Relaxed structures: P21/m TiS3(001) on P21/c NdSe2(100)

6 cells of TiS3(001) on 3 of NdSe2(100), with [1-20] along [001]; the film is strained by +4.6% and −1.0% in the plane and −0.8% along its normal. The learned potential PET-MAD placed the film on the substrate, for up to three pairs of terminations. DFT then relaxed up to 6 Å on each side of the interface, with the rest of the substrate held and the rest of the film rigid, and the same atoms of each slab alone.

The interface (36 Nd, 108 S, 72 Se and 36 Ti atoms), relaxed in r2SCAN+rVV10:
252
Lattice="0 8.4023 0 -12.5524 0 0 0 0 64" pbc="T T F"
Se -11.547 3.106 7.242
Se -7.363 3.106 7.242
Se -3.179 3.106 7.242
Se -11.464 7.308 7.245
Se -7.28 7.308 7.245
Se -3.096 7.308 7.245
Nd -9.54 1.033 8.117
Nd -5.356 1.033 8.117
Nd -1.172 1.033 8.117
Nd -9.287 5.233 8.12
Nd -5.103 5.233 8.12
Nd -0.919 5.233 8.12
Se -11.79 0.947 10.456
Se -7.606 0.947 10.456
Se -3.422 0.947 10.456
Se -9.696 3.174 10.488
Se -5.512 3.174 10.488
Se -1.328 3.174 10.488
Se -11.222 5.15 10.457
Se -7.038 5.15 10.457
Se -2.854 5.15 10.457
Se -9.131 7.375 10.487
Se -4.947 7.375 10.487
Se -0.763 7.375 10.487
Nd -11.629 3.096 12.854
Nd -7.445 3.096 12.854
Nd -3.261 3.096 12.854
Nd -11.384 7.298 12.854
Nd -7.2 7.298 12.854
Nd -3.016 7.298 12.854
Se -9.443 1.014 13.647
Se -5.259 1.014 13.647
Se -1.075 1.014 13.647
Se -9.386 5.215 13.647
Se -5.202 5.215 13.647
Se -1.018 5.215 13.647
Se -11.535 3.115 15.886
Se -7.351 3.115 15.886
Se -3.167 3.115 15.886
Se -11.478 7.316 15.886
Se -7.294 7.316 15.886
Se -3.11 7.316 15.886
Nd -9.537 1.033 16.679
Nd -5.353 1.033 16.679
Nd -1.168 1.033 16.679
Nd -9.292 5.234 16.679
Nd -5.108 5.234 16.679
Nd -0.924 5.234 16.679
Se -11.796 0.962 18.991
Se -7.611 0.962 18.991
Se -3.427 0.962 18.991
Se -9.703 3.186 19.029
Se -5.519 3.186 19.029
Se -1.335 3.186 19.029
Se -11.217 5.163 18.991
Se -7.033 5.163 18.991
Se -2.849 5.163 18.991
Se -9.125 7.387 19.029
Se -4.941 7.387 19.029
Se -0.757 7.387 19.029
Nd -11.629 3.114 21.341
Nd -7.445 3.114 21.341
Nd -3.261 3.114 21.341
Nd -11.384 7.315 21.341
Nd -7.2 7.315 21.341
Nd -3.016 7.315 21.341
Se -9.443 1.032 22.134
Se -5.259 1.032 22.134
Se -1.075 1.032 22.134
Se -9.386 5.233 22.134
Se -5.202 5.233 22.134
Se -1.018 5.233 22.134
Se -11.535 3.133 24.372
Se -7.351 3.133 24.372
Se -3.167 3.133 24.372
Se -11.478 7.334 24.372
Se -7.294 7.334 24.372
Se -3.11 7.334 24.372
Nd -9.537 1.051 25.165
Nd -5.353 1.051 25.165
Nd -1.168 1.051 25.165
Nd -9.292 5.252 25.165
Nd -5.108 5.252 25.165
Nd -0.924 5.252 25.165
Se -11.776 0.987 27.476
Se -7.598 0.976 27.469
Se -3.408 0.986 27.474
Se -9.711 3.198 27.508
Se -5.512 3.199 27.508
Se -1.335 3.201 27.514
Se -11.233 5.187 27.474
Se -7.046 5.178 27.471
Se -2.862 5.181 27.477
Se -9.132 7.397 27.507
Se -4.93 7.402 27.509
Se -0.748 7.404 27.513
Nd -11.628 3.121 29.817
Nd -7.46 3.106 29.778
Nd -3.274 3.108 29.808
Nd -11.367 7.324 29.813
Nd -7.174 7.311 29.771
Nd -2.998 7.305 29.804
Se -5.281 1.063 30.642
Se -1.099 1.057 30.639
Se -9.367 5.235 30.639
Se -0.979 5.259 30.636
Se -9.451 1.037 30.678
Se -5.174 5.265 30.684
S -3.37 2.486 33.715
S -11.221 3.559 33.696
S -2.807 6.412 33.733
S -11.781 8.046 33.712
S -7.029 0.796 33.819
S -7.573 5.246 33.813
S -5.041 3.632 33.94
S -9.19 6.475 33.931
S -5.4 7.981 33.915
S -0.838 0.859 33.994
S -9.55 2.421 33.952
S -1.206 5.181 33.988
Ti -11.467 1.616 35.321
Ti -5.193 1.604 35.336
Ti -9.4 4.448 35.341
Ti -3.125 4.432 35.325
Ti -7.292 7.223 35.346
Ti -1.016 7.221 35.351
S -9.389 0.224 36.234
S -3.113 0.222 36.228
S -7.297 3.025 36.235
S -1.021 3.024 36.233
S -11.481 5.826 36.227
S -5.205 5.825 36.234
S -12.495 0.214 37.086
S -6.255 0.23 37.092
S -10.458 3.035 37.076
S -4.136 3.011 37.076
S -8.331 5.816 37.094
S -2.091 5.831 37.089
Ti -8.342 1.625 37.979
Ti -2.065 1.625 37.979
Ti -12.526 4.426 37.979
Ti -6.249 4.426 37.979
Ti -10.434 7.227 37.979
Ti -4.157 7.227 37.979
S -10.223 0.784 39.479
S -3.946 0.784 39.479
S -6.448 2.447 39.451
S -0.172 2.447 39.451
S -8.131 3.585 39.479
S -1.854 3.585 39.479
S -10.632 5.247 39.451
S -4.356 5.247 39.451
S -12.315 6.386 39.479
S -6.038 6.386 39.479
S -8.54 8.048 39.451
S -2.264 8.048 39.451
S -6.373 0.287 42.506
S -0.097 0.287 42.506
S -8.043 1.442 42.535
S -1.767 1.442 42.535
S -10.557 3.088 42.506
S -4.281 3.088 42.506
S -12.227 4.243 42.535
S -5.951 4.243 42.535
S -8.465 5.889 42.506
S -2.189 5.889 42.506
S -10.135 7.043 42.535
S -3.859 7.043 42.535
Ti -12.43 2.259 44.004
Ti -6.154 2.259 44.004
Ti -10.338 5.06 44.004
Ti -4.061 5.06 44.004
Ti -8.246 7.861 44.004
Ti -1.969 7.861 44.004
S -10.341 0.862 44.901
S -4.065 0.862 44.901
S -8.249 3.663 44.901
S -1.973 3.663 44.901
S -12.433 6.464 44.901
S -6.157 6.464 44.901
S -7.199 0.859 45.751
S -0.923 0.859 45.751
S -11.383 3.66 45.751
S -5.107 3.66 45.751
S -9.292 6.461 45.751
S -3.015 6.461 45.751
Ti -9.295 2.264 46.649
Ti -3.019 2.264 46.649
Ti -7.203 5.065 46.649
Ti -0.927 5.065 46.649
Ti -11.387 7.865 46.649
Ti -5.111 7.865 46.649
S -9.494 0.284 48.121
S -3.218 0.284 48.121
S -11.176 1.423 48.148
S -4.9 1.423 48.148
S -7.402 3.085 48.121
S -1.126 3.085 48.121
S -9.084 4.224 48.148
S -2.808 4.224 48.148
S -11.586 5.886 48.121
S -5.31 5.886 48.121
S -6.992 7.024 48.148
S -0.716 7.024 48.148
S -7.327 0.926 51.176
S -1.051 0.926 51.176
S -8.997 2.08 51.205
S -2.721 2.08 51.205
S -11.511 3.727 51.176
S -5.235 3.727 51.176
S -6.905 4.881 51.205
S -0.629 4.881 51.205
S -9.419 6.527 51.176
S -3.143 6.527 51.176
S -11.089 7.682 51.205
S -4.813 7.682 51.205
Ti -9.199 0.097 52.674
Ti -2.923 0.097 52.674
Ti -7.107 2.898 52.674
Ti -0.831 2.898 52.674
Ti -11.291 5.698 52.674
Ti -5.015 5.698 52.674
S -11.289 1.5 53.568
S -5.013 1.5 53.568
S -9.197 4.301 53.568
S -2.921 4.301 53.568
S -7.105 7.102 53.568
S -0.829 7.102 53.568
S -8.149 1.496 54.403
S -1.873 1.496 54.403
S -12.333 4.297 54.403
S -6.057 4.297 54.403
S -10.241 7.098 54.403
S -3.965 7.098 54.403
Ti -12.34 0.099 55.306
Ti -6.063 0.099 55.306
Ti -10.248 2.9 55.306
Ti -3.971 2.9 55.306
Ti -8.156 5.7 55.306
Ti -1.879 5.7 55.306
S -10.466 0.902 56.78
S -4.19 0.902 56.78
S -12.113 2.094 56.785
S -5.836 2.094 56.785
S -8.374 3.703 56.78
S -2.098 3.703 56.78
S -10.02 4.894 56.785
S -3.744 4.894 56.785
S -6.282 6.503 56.78
S -0.006 6.503 56.78
S -7.928 7.695 56.785
S -1.652 7.695 56.785

The strained slab of P21/m TiS3(001) alone (108 S and 36 Ti atoms), relaxed in r2SCAN+rVV10:
144
Lattice="0 8.4023 0 -12.5524 0 0 0 0 36" pbc="T T F"
S -7.051 0.837 6.532
S -0.774 0.837 6.531
S -9.617 2.404 6.527
S -3.341 2.404 6.528
S -11.235 3.638 6.532
S -4.958 3.638 6.531
S -7.524 5.205 6.528
S -1.249 5.205 6.527
S -9.143 6.438 6.532
S -2.866 6.439 6.532
S -11.709 8.005 6.527
S -5.433 8.005 6.527
Ti -11.47 1.618 8.011
Ti -5.194 1.619 8.011
Ti -9.377 4.419 8.011
Ti -3.101 4.419 8.011
Ti -7.285 7.22 8.012
Ti -1.009 7.22 8.011
S -9.379 0.219 8.909
S -3.103 0.219 8.909
S -7.287 3.02 8.909
S -1.011 3.02 8.909
S -11.472 5.821 8.909
S -5.195 5.821 8.909
S -12.515 0.218 9.76
S -6.238 0.218 9.76
S -10.423 3.018 9.76
S -4.146 3.019 9.76
S -8.331 5.819 9.76
S -2.054 5.819 9.759
Ti -8.331 1.621 10.654
Ti -2.055 1.621 10.654
Ti -12.515 4.421 10.654
Ti -6.239 4.421 10.654
Ti -10.423 7.222 10.654
Ti -4.147 7.222 10.654
S -6.438 2.442 12.126
S -0.161 2.442 12.126
S -10.622 5.243 12.126
S -4.345 5.243 12.126
S -8.53 8.043 12.126
S -2.253 8.043 12.126
S -10.212 0.779 12.154
S -3.936 0.779 12.154
S -8.12 3.58 12.154
S -1.844 3.58 12.154
S -12.304 6.381 12.154
S -6.028 6.381 12.154
S -6.362 0.282 15.181
S -0.086 0.282 15.181
S -8.033 1.437 15.21
S -1.757 1.437 15.21
S -10.547 3.083 15.181
S -4.27 3.083 15.181
S -12.217 4.238 15.21
S -5.941 4.238 15.21
S -8.455 5.884 15.181
S -2.178 5.884 15.181
S -10.125 7.038 15.21
S -3.849 7.038 15.21
Ti -12.419 2.254 16.679
Ti -6.143 2.254 16.679
Ti -10.327 5.055 16.679
Ti -4.051 5.055 16.679
Ti -8.235 7.856 16.679
Ti -1.959 7.856 16.679
S -10.33 0.857 17.576
S -4.054 0.857 17.576
S -8.238 3.658 17.576
S -1.962 3.658 17.576
S -12.422 6.459 17.576
S -6.146 6.459 17.576
S -7.189 0.854 18.426
S -0.913 0.854 18.426
S -11.373 3.655 18.426
S -5.097 3.655 18.426
S -9.281 6.456 18.426
S -3.005 6.456 18.426
Ti -9.285 2.259 19.323
Ti -3.008 2.259 19.323
Ti -7.193 5.06 19.323
Ti -0.916 5.06 19.323
Ti -11.377 7.86 19.323
Ti -5.1 7.86 19.323
S -9.483 0.279 20.796
S -3.207 0.279 20.796
S -11.166 1.418 20.823
S -4.889 1.418 20.823
S -7.391 3.08 20.796
S -1.115 3.08 20.796
S -9.074 4.218 20.823
S -2.797 4.218 20.823
S -11.575 5.881 20.796
S -5.299 5.881 20.796
S -6.982 7.019 20.823
S -0.705 7.019 20.823
S -7.316 0.921 23.85
S -1.04 0.921 23.85
S -8.986 2.075 23.88
S -2.71 2.075 23.88
S -11.5 3.722 23.85
S -5.224 3.722 23.85
S -6.894 4.876 23.88
S -0.618 4.876 23.88
S -9.408 6.522 23.85
S -3.132 6.522 23.85
S -11.078 7.677 23.88
S -4.802 7.677 23.88
Ti -9.189 0.092 25.349
Ti -2.912 0.092 25.349
Ti -7.097 2.893 25.349
Ti -0.82 2.893 25.349
Ti -11.281 5.693 25.349
Ti -5.005 5.693 25.349
S -11.279 1.495 26.242
S -5.003 1.495 26.242
S -9.187 4.296 26.242
S -2.91 4.296 26.242
S -7.095 7.097 26.242
S -0.818 7.097 26.242
S -8.138 1.491 27.078
S -1.862 1.491 27.078
S -12.322 4.292 27.078
S -6.046 4.292 27.078
S -10.23 7.093 27.078
S -3.954 7.093 27.078
Ti -12.329 0.094 27.981
Ti -6.053 0.094 27.981
Ti -10.237 2.895 27.981
Ti -3.961 2.895 27.981
Ti -8.145 5.696 27.981
Ti -1.869 5.696 27.981
S -10.456 0.897 29.455
S -4.179 0.897 29.455
S -12.102 2.089 29.459
S -5.826 2.089 29.459
S -8.364 3.697 29.455
S -2.087 3.697 29.455
S -10.01 4.889 29.459
S -3.734 4.889 29.459
S -12.548 6.498 29.455
S -6.271 6.498 29.455
S -7.918 7.69 29.459
S -1.642 7.69 29.459
